Relaxed structures: amorphous Ge29Sb23Te41Se7

A learned potential made each cell by melting and quenching, and DFT then relaxed it at 0 K.

A cell of the glass, with its volume free (Ge28Sb22Se7Te40), relaxed in r2SCAN+rVV10:
97
Lattice="14.5659 0 0 0 14.5659 0 0 0 14.5659" pbc="T T T"
Sb 10.417 1.124 0.205
Te 0.594 1.744 0.179
Sb 13.266 4.51 0.305
Te 4.591 0.798 0.445
Te 11.843 6.973 0.362
Sb 14.337 9.387 0.526
Sb 2.673 9.361 0.571
Ge 8.11 2.437 0.728
Te 9.006 9.537 0.795
Te 8.279 5.078 0.965
Ge 4.027 4.147 1.223
Te 14.112 12.22 1.213
Ge 6.457 9.006 1.263
Te 8.682 13.764 1.44
Sb 5.625 11.456 2.086
Ge 2.189 2.565 2.19
Te 2.595 6.322 2.151
Te 11.325 2.727 2.34
Ge 0.055 5.563 2.41
Ge 2.976 0.219 2.565
Ge 9.856 11.491 2.653
Ge 13.498 1.219 2.797
Ge 6.81 1.409 2.765
Ge 10.349 7.399 2.79
Ge 14.046 8.054 2.942
Ge 1.587 12.674 2.857
Sb 3.151 10.436 3.229
Ge 7.348 5.208 3.414
Te 6.207 7.637 3.579
Te 5.324 3.586 3.693
Te 11.911 9.411 3.694
Te 0.408 3.34 4.021
Te 7.558 11.312 4.249
Sb 9.144 1.748 4.436
Te 12.193 13.982 4.38
Te 4.734 14.115 4.409
Te 11.541 5.413 4.469
Ge 8.478 8.719 4.693
Se 0.724 8.498 4.956
Sb 0.034 12.617 5.128
Ge 1.65 6.218 5.295
Sb 9.053 4.464 5.435
Te 1.081 0.436 6.211
Te 7.753 0.721 6.794
Te 2.659 11.279 6.809
Sb 12.399 7.165 6.937
Te 10.207 11.373 6.897
Ge 3.47 13.884 6.884
Se 14.348 5.397 7.031
Te 3.328 7.432 7.063
Te 7.208 8.751 7.124
Ge 11.163 13.881 7.129
Sb 5.048 2.012 7.244
Se 6.395 4.339 7.346
Te 11.703 2.81 7.564
Te 2.602 3.57 8.256
Ge 4.437 5.37 8.253
Ge 4.533 9.963 8.307
Te 5.98 12.459 8.42
Se 13.068 12.922 8.367
Sb 10.805 5.342 8.608
Ge 7.902 6.632 8.706
Sb 9.738 1.169 8.881
Ge 1.136 6.254 9.01
Sb 8.377 11.024 9.025
Sb 14.24 0.521 9.209
Te 13.924 8.434 9.186
Ge 1.006 11.26 9.359
Te 5.384 1.709 10.046
Te 5.451 6.94 10.19
Te 9.643 8.064 10.31
Te 2.049 13.744 10.256
Sb 7.997 3.201 10.606
Te 2.866 9.659 10.571
Te 14.318 3.979 10.682
Ge 12.24 5.562 10.847
Te 8.828 13.311 10.938
Ge 6.039 13.653 10.888
Sb 11.739 12.197 11.292
Ge 4.459 11.513 11.601
Te 12.702 0.272 11.748
Ge 12.939 7.889 11.744
Te 14.264 10.87 11.977
Te 10.434 4.179 12.298
Te 6.491 9.837 12.262
Sb 6.506 5.446 12.382
Se 0.709 7.382 12.596
Sb 9.088 6.728 12.757
Te 7.207 1.655 12.896
Sb 2.861 1.834 12.91
Se 2.983 4.451 13.02
Ge 0.602 5.039 12.969
Sb 0.738 13.264 13.047
Sb 5.206 7.816 13.748
Ge 8.66 11.949 13.725
Se 11.131 11.744 13.782
Te 3.265 11.956 13.966

A cell of the glass, with its volume free (Ge30Sb24Se7Te42), relaxed in r2SCAN+rVV10:
103
Lattice="14.8581 0 0 0 14.8581 0 0 0 14.8581" pbc="T T T"
Ge 11.454 9.89 0.018
Ge 0.181 2.499 0.266
Te 0.689 10.391 0.404
Te 12.86 7.589 0.907
Sb 7.099 10.98 0.897
Te 5.897 13.559 0.916
Ge 8.035 0.249 1.032
Sb 14.07 12.861 1.132
Sb 3.192 8.207 1.301
Te 13.04 1.073 1.467
Te 5.202 6.181 1.508
Te 6.887 2.46 1.898
Ge 1.531 13.867 2.061
Te 0.456 4.046 2.459
Ge 11.379 6.029 2.54
Se 10.933 10.211 2.47
Sb 3.418 12.022 2.548
Sb 10.088 14.122 2.514
Ge 9.031 11.681 2.675
Te 8.93 7.384 2.849
Te 5.712 9.63 2.9
Sb 4.122 1.417 3.126
Sb 13.678 11.244 3.513
Te 1.6 7.592 3.604
Ge 13.573 2.418 3.788
Te 10.832 3.512 4.059
Sb 3.403 5.306 4.136
Te 1.333 0.714 4.208
Sb 4.867 13.739 4.372
Te 12.752 7.019 4.741
Sb 1.585 11.412 4.697
Te 8.55 0.155 4.768
Sb 7.725 5.626 4.762
Te 12.651 13.572 4.765
Ge 10.375 8.647 4.941
Se 5.03 2.886 5.11
Te 8.232 10.943 5.084
Te 5.285 7.011 5.543
Ge 3.08 9.234 5.529
Sb 10.932 1.509 6.145
Sb 2.481 13.766 6.092
Ge 11.424 5.208 6.24
Te 1.724 4.806 6.461
Ge 8.878 13.028 6.534
Te 9.11 6.882 6.876
Ge 11.379 12.769 6.943
Te 12.345 10.296 7.016
Ge 3.496 2.638 7.114
Te 4.997 11.021 7.118
Ge 14.322 0.539 7.357
Te 13.229 3.101 7.359
Te 8.864 2.852 7.48
Te 1.334 8.535 7.594
Ge 6.857 8.838 7.576
Ge 3.119 6.452 8.179
Te 5.395 0.252 8.314
Sb 5.393 4.135 8.618
Ge 7.32 12.994 8.591
Te 12.297 14.36 8.852
Te 8.609 10.465 9.011
Sb 10.988 8.845 9.12
Te 0.119 12.342 9.095
Se 1.01 1.351 9.181
Ge 1.866 10.384 9.405
Ge 4.19 11.24 9.561
Te 13.126 6.345 9.709
Ge 12.54 3.817 9.846
Ge 8.74 1.838 9.873
Te 5.841 7.74 9.869
Ge 6.283 2.044 10.082
Ge 4.01 13.655 10.068
Se 1.849 5.588 10.275
Ge 1.59 14.182 10.318
Te 9.092 14.159 10.264
Ge 3.833 4.31 10.749
Te 9.02 5.65 10.83
Ge 10.318 3.391 11.058
Sb 6.066 10.2 11.198
Sb 14.615 2.967 11.307
Te 11.882 10.502 11.307
Te 0.728 9.403 11.576
Se 3.078 2.347 11.904
Te 13.163 0.704 12.189
Sb 2.967 7.543 12.168
Sb 9.375 11.302 12.279
Ge 5.359 1.581 12.42
Te 5.16 13.794 12.36
Te 5.25 5.506 12.683
Sb 12.802 7.096 12.735
Sb 0.55 13.882 12.835
Ge 10.162 6.578 13.011
Ge 2.019 11.276 13.114
Se 8.486 0.942 13.621
Te 13.333 4.446 13.561
Te 4.415 9.853 13.561
Sb 10.873 2.863 13.708
Ge 6.993 2.957 13.999
Te 8.95 8.761 13.951
Te 10.687 12.758 14.274
Sb 1.525 6.424 14.419
Sb 3.599 4.415 14.739
Se 9.625 4.946 14.721
Te 2.262 0.422 14.771

A cell of the glass, with its volume free (Ge28Sb22Se7Te40), relaxed in r2SCAN+rVV10:
97
Lattice="14.4675 0 0 0 14.4675 0 0 0 14.4675" pbc="T T T"
Te 6.944 10.919 0.102
Ge 2.804 6.911 0.225
Ge 6.463 2.189 0.375
Ge 7.815 13.552 0.622
Te 12.206 1.734 0.728
Ge 14.433 10.029 0.713
Te 9.349 5.546 0.852
Ge 10.798 9.542 0.979
Ge 3.814 4.676 1.136
Ge 11.378 7.125 1.242
Sb 7.168 7.308 1.158
Se 10.165 13.298 1.301
Ge 2.203 11.061 1.493
Te 3.996 8.901 1.605
Sb 14.444 0.103 1.725
Ge 13.531 3.802 1.696
Te 0.689 7.186 1.818
Sb 8.51 9.604 2.415
Te 4.557 0.359 2.498
Se 12.64 10.217 2.48
Te 1.062 2.527 3.032
Ge 5.344 3.27 3.175
Sb 7.272 13.674 3.395
Te 11.696 4.466 3.569
Te 6.392 6.028 3.613
Te 9.325 1.766 3.664
Sb 12.355 7.365 3.751
Sb 5.163 11.799 3.837
Se 1.662 12.968 3.808
Te 12.605 14.316 3.936
Sb 2.232 5.408 4.112
Sb 4.157 7.735 4.379
Te 9.62 7.574 4.547
Se 9.58 12.168 4.559
Ge 2.682 0.698 4.687
Ge 7.174 2.598 4.895
Sb 14.068 12.114 5.191
Sb 12.842 2.612 5.508
Te 3.949 3.495 5.509
Te 2.004 9.762 5.755
Ge 4.375 13.532 5.779
Te 6.274 10.028 5.854
Ge 10.511 1.218 5.95
Te 0.517 6.103 6.295
Ge 8.604 11.018 6.4
Ge 10.951 13.219 6.449
Te 6.686 0.448 6.502
Ge 10.02 9.033 6.676
Te 0.756 0.858 6.8
Te 7.789 4.359 6.768
Te 12.513 9.547 7.074
Ge 3.159 11.764 7.198
Te 4.494 6.68 7.433
Te 11.706 4.476 7.695
Sb 0.729 12.706 7.932
Sb 1.958 7.912 7.979
Sb 9.536 2.57 8.108
Se 9.086 12.446 8.216
Ge 5.536 2.129 8.414
Sb 1.427 3.121 8.454
Se 9.247 7.724 8.532
Sb 5.939 8.689 8.962
Te 12.245 0.572 9.111
Te 3.963 14.437 9.093
Ge 13.303 2.991 9.208
Sb 11.729 11.141 9.396
Te 3.889 10.574 9.476
Ge 10.812 8.657 10.143
Te 12.727 6.871 10.228
Te 7.365 0.961 10.293
Ge 4.498 5.121 10.267
Ge 2.44 1.636 10.434
Te 14.406 10.389 10.468
Te 1.843 5.65 10.687
Te 8.985 4.742 10.87
Ge 1.846 12.328 11.063
Te 5.581 7.375 11.49
Ge 9.117 2.296 11.705
Te 13.016 3.433 11.827
Te 0.773 0.225 11.942
Sb 11.51 1.003 11.911
Ge 3.885 3.077 11.912
Sb 7.751 10.464 11.913
Te 9.888 12.398 11.916
Ge 11.218 5.565 12.125
Sb 2.187 8.123 12.303
Te 9.551 8.341 12.448
Te 5.178 0.794 12.732
Sb 13.813 8.615 12.82
Te 3.108 11.563 13.401
Se 8.779 2.004 14.028
Te 2.165 3.185 14.003
Te 5.93 4.691 13.989
Te 13.506 12.366 14.01
Ge 10.99 11.742 14.22
Sb 2.775 0.203 14.35
Sb 13.371 5.959 14.395

A cell of the glass, with its volume free (Ge30Sb24Se7Te42), relaxed in r2SCAN+rVV10:
103
Lattice="14.7683 0 0 0 14.7683 0 0 0 14.7683" pbc="T T T"
Sb 4.115 9.175 0.054
Ge 12.035 0.806 0.455
Te 14.486 14.386 0.459
Ge 14.138 4.818 0.61
Sb 11.544 9.845 0.773
Te 11.242 12.656 1.238
Te 6.467 6.374 1.314
Sb 7.326 3.708 1.351
Te 1.306 3.369 1.525
Te 6.686 12.469 1.653
Ge 9.007 9.604 1.773
Sb 0.237 10.79 1.757
Te 2.641 12.348 1.953
Ge 11.276 3.898 2.174
Ge 3.391 7.478 2.207
Se 12.846 5.68 2.464
Se 12.247 1.831 2.782
Te 0.879 8.347 2.872
Te 5.073 2.892 3.099
Ge 0.552 13.716 3.103
Sb 9.05 7.345 3.193
Sb 8.814 11.802 3.383
Te 4.662 9.69 3.486
Te 8.992 1.054 3.586
Sb 9.023 4.01 3.691
Se 1.893 0.988 3.955
Te 12.231 10.356 4.132
Ge 6.562 1.198 4.596
Ge 4.989 5.192 4.578
Te 5.176 13.741 4.587
Sb 6.589 7.934 4.845
Te 1.543 4.885 4.898
Sb 14.57 2.464 5.019
Sb 10.924 8.18 5.243
Ge 7.616 10.328 5.388
Te 12.758 14.368 5.43
Ge 7.184 4.495 5.702
Ge 3.839 10.457 5.915
Te 1.824 12.167 6.145
Sb 3.041 0.001 6.198
Te 12.207 4.368 6.218
Ge 11.038 11.957 6.291
Ge 10.63 1.073 6.354
Sb 14.14 6.46 6.398
Sb 3.655 3.755 6.579
Se 9.474 9.844 6.892
Te 8.937 13.729 6.9
Te 6.822 2.213 6.994
Te 2.732 8.331 6.961
Te 8.384 6.283 7.175
Sb 5.998 11.469 7.231
Ge 5.542 7.227 7.421
Se 0.532 2.139 7.567
Sb 13.992 10.013 7.882
Ge 13.935 14.316 7.939
Ge 13.291 3.316 8.399
Te 12.15 7.867 8.424
Se 0.867 5.903 8.469
Te 12.187 12.056 8.875
Te 11.978 1.134 9.05
Te 4.514 14.176 9.037
Sb 4.842 5.067 9.053
Te 6.119 9.259 9.083
Ge 3.291 9.474 9.394
Ge 2.509 12.255 9.846
Sb 9.596 13.883 9.771
Ge 7.958 5.119 9.853
Ge 14.154 4.981 10.116
Te 7.789 1.389 10.273
Te 10.48 4.074 10.4
Te 0.464 9.925 10.386
Te 3.095 2.328 10.588
Sb 3.274 6.924 10.73
Se 8.714 7.443 10.686
Te 7.987 11.778 10.796
Sb 13.096 7.378 11.073
Ge 5.772 13.204 11.107
Te 0.747 13.988 11.297
Ge 10.668 6.372 11.615
Sb 0.662 3.138 11.818
Sb 13.49 12.022 11.834
Te 4.06 11.486 12.115
Ge 6.184 0.565 12.267
Te 11.411 14.28 12.293
Ge 9.166 2.403 12.574
Te 7.095 4.274 12.598
Ge 1.733 5.481 12.574
Ge 4.607 2.47 12.845
Te 10.836 10.033 12.766
Ge 4.745 7.249 13.012
Sb 7.442 7.116 13.405
Sb 9.525 12.586 13.631
Te 12.723 3.206 13.746
Te 0.62 10.377 13.733
Ge 2.156 12.908 13.689
Te 0.016 6.943 13.992
Te 7.847 0.495 14.291
Ge 1.275 1.608 14.278
Te 3.669 5.238 14.346
Te 10.449 6.447 14.284
Te 3.678 0.535 14.642
Ge 10.216 3.84 14.665
Sb 6.984 10.093 14.735

A cell of the glass, with its volume free (Ge28Sb22Se7Te40), relaxed in r2SCAN+rVV10:
97
Lattice="14.5052 0 0 0 14.5052 0 0 0 14.5052" pbc="T T T"
Sb 3.941 10.823 0.336
Se 3.756 4.817 0.498
Te 12.326 4.99 0.671
Te 10.473 1.507 0.981
Te 9.476 11.986 0.998
Ge 13.066 13.179 1.072
Sb 7.157 13.707 1.296
Se 13.817 0.785 1.829
Sb 6.62 6.573 1.776
Te 2.696 8.458 1.938
Te 12.437 9.677 2.008
Te 6.171 10.389 1.984
Te 2.84 12.816 2.07
Sb 9.279 7.572 2.157
Sb 9.957 4.708 2.276
Te 5.927 2.111 2.507
Ge 2.838 4.909 2.683
Te 0.476 6.15 2.784
Te 2.071 2.434 2.897
Ge 11.863 12.082 2.992
Ge 5.177 8.24 3.367
Ge 0.97 10.168 3.445
Sb 6.929 4.536 3.765
Sb 13.713 3.705 3.855
Sb 4.698 12.363 4.113
Ge 0.736 0.033 4.163
Sb 11.62 8.226 4.276
Ge 4.188 2.178 4.819
Te 11.123 4.573 4.833
Te 4.347 5.534 4.868
Se 8.183 10.727 4.924
Te 13.928 12.255 5.035
Sb 10.32 0.628 5.087
Te 3.103 10.142 5.212
Ge 1.451 6.729 5.267
Ge 6.724 8.808 5.41
Se 13.407 1.284 5.529
Te 7.643 14.071 5.548
Te 14.218 8.772 5.634
Ge 10.44 10.275 5.622
Te 3.218 14.286 5.763
Te 8.138 6.759 5.863
Ge 11.403 12.666 5.859
Ge 6.278 1.681 6.442
Te 0.11 4.66 6.451
Ge 2.315 3.043 6.801
Te 8.179 3.388 7.228
Ge 2.429 11.495 7.481
Ge 5.853 9.227 7.722
Se 5.012 11.568 7.678
Ge 13.468 1.006 7.929
Sb 9.671 1.054 7.896
Ge 10.357 9.362 7.93
Te 11.174 6.887 8.332
Te 3.645 4.762 8.408
Te 11.954 13.306 8.645
Te 1.798 9.11 8.705
Te 5.222 0.818 8.839
Te 1.382 1.381 8.764
Te 11.756 2.78 8.822
Ge 8.08 9.586 8.846
Sb 12.439 10.474 9.291
Ge 4.393 7.916 9.443
Te 8.159 12.087 9.625
Te 6.85 6.176 10.043
Sb 7.049 2.563 10.199
Sb 5.346 12.48 10.16
Te 1.973 12.801 10.441
Ge 8.379 8.191 10.848
Sb 2.738 3.89 10.921
Ge 10.559 6.963 10.974
Sb 13.12 7.719 11.22
Se 4.822 9.813 11.185
Sb 9.91 4.382 11.33
Te 13.775 4.879 11.262
Sb 2.19 10.131 11.342
Te 8.699 0.759 11.724
Te 2.647 6.602 11.89
Te 11.497 10.679 11.908
Te 13.458 1.023 12.358
Te 5.167 3.111 12.389
Ge 6.088 5.645 12.534
Sb 8.589 11.617 12.644
Ge 0.983 13.834 12.713
Ge 11.984 3.517 12.894
Sb 7.567 8.984 13.232
Te 5.756 12.882 13.447
Ge 0.699 5.632 13.575
Te 8.465 5.187 13.683
Se 2.501 0.812 13.763
Te 14.129 8.117 13.797
Sb 11.22 13.862 13.774
Ge 4.475 7.022 14.031
Ge 9.861 7.642 13.954
Te 0.333 11.75 14.225
Sb 7.885 1.618 14.398
Ge 0.524 2.152 14.468

A cell of the glass, with its volume free (Ge30Sb24Se7Te42), relaxed in r2SCAN+rVV10:
103
Lattice="14.9311 0 0 0 14.9311 0 0 0 14.9311" pbc="T T T"
Te 13.377 4.753 0.081
Sb 14.613 11.878 0.079
Ge 10.46 9.284 0.248
Sb 4.455 1.359 0.33
Ge 9.134 12.831 0.307
Ge 9.289 5.044 0.408
Te 2.624 6.482 0.558
Ge 5.367 12.32 0.566
Ge 1.405 13.775 0.735
Sb 14.898 1.083 0.79
Te 5.561 3.989 1.094
Te 8.011 10.381 1.051
Sb 9.114 2.647 1.626
Te 6.617 14.381 1.913
Sb 1.399 8.458 2.087
Ge 2.836 4.347 2.154
Te 9.76 6.746 2.34
Te 5.653 7.522 2.407
Sb 12.291 9.589 2.508
Sb 11.884 2.896 2.551
Te 11.705 13.255 2.555
Ge 13.897 11.72 2.664
Te 2.684 13.281 2.977
Ge 1.083 1.621 3.13
Sb 13.723 7.091 3.081
Sb 3.723 0.971 3.212
Te 0.261 4.142 3.259
Ge 3.636 8.967 3.72
Sb 7.631 8.956 3.785
Ge 7.447 5.007 4.009
Ge 11.54 5.217 4.018
Sb 10.65 11.163 4.258
Sb 7.446 13.131 4.375
Te 9.05 0.865 4.747
Sb 3.027 6.612 4.991
Te 5.596 10.767 5.037
Ge 14.913 12.319 4.984
Te 14.701 0.538 5.064
Ge 12.454 1.905 5.054
Se 1.559 10.353 5.232
Te 5.676 3.303 5.47
Se 9.556 4.379 5.476
Te 0.21 7.142 5.667
Te 6.933 6.941 5.923
Ge 0.605 4.41 5.976
Te 11.039 8.484 6.324
Te 12.637 11.42 6.273
Te 5.624 14.191 6.253
Ge 7.102 1.428 6.43
Sb 11.172 14.839 6.355
Te 12.886 4.072 6.541
Ge 9.375 6.418 6.778
Te 8.984 12.388 7.386
Ge 3.511 7.113 7.633
Ge 1.991 10.545 7.583
Te 2.138 13.229 7.833
Sb 6.227 11.309 7.892
Te 2.587 2.162 7.957
Ge 9.833 10.049 8.154
Ge 4.064 9.433 8.333
Ge 14.422 12.818 8.589
Te 14.123 0.698 8.743
Sb 10.903 1.531 8.749
Se 0.017 9.811 8.749
Te 8.065 2 8.883
Te 7.57 9.02 8.939
Te 5.374 5.693 8.953
Te 1.464 6.083 8.962
Ge 4.975 2.266 9.149
Te 9.806 5.431 9.181
Se 5.147 14.692 9.735
Sb 12.128 6.996 9.765
Te 11.454 10.316 10.146
Se 10.833 14.321 10.298
Sb 1.551 1.605 10.509
Ge 0.845 8.284 10.506
Ge 7.586 14.616 10.497
Sb 2.689 13.748 10.675
Te 13.651 4.78 10.827
Te 3.379 9.22 10.858
Ge 13.066 14.858 11.002
Ge 7.561 6.73 11.066
Sb 3.631 5.84 11.197
Te 14.589 12.741 11.393
Te 4.027 2.856 11.622
Ge 9.296 10.576 11.751
Te 7.744 4.042 11.938
Sb 10.797 2.74 12.188
Ge 11.328 7.056 12.313
Se 13.181 1.531 12.708
Se 9.229 8.14 12.732
Sb 7.177 0.837 13.007
Sb 14.857 6.232 12.992
Te 5.698 7.157 13.161
Te 7.025 12.874 13.328
Te 13.208 8.538 13.359
Te 11.036 11.572 13.646
Ge 11.143 4.945 13.665
Te 3.358 13.708 13.939
Sb 9.794 0.971 14.249
Ge 7.032 5.143 14.197
Te 1.977 2.824 14.73
Te 1.818 10.082 14.751
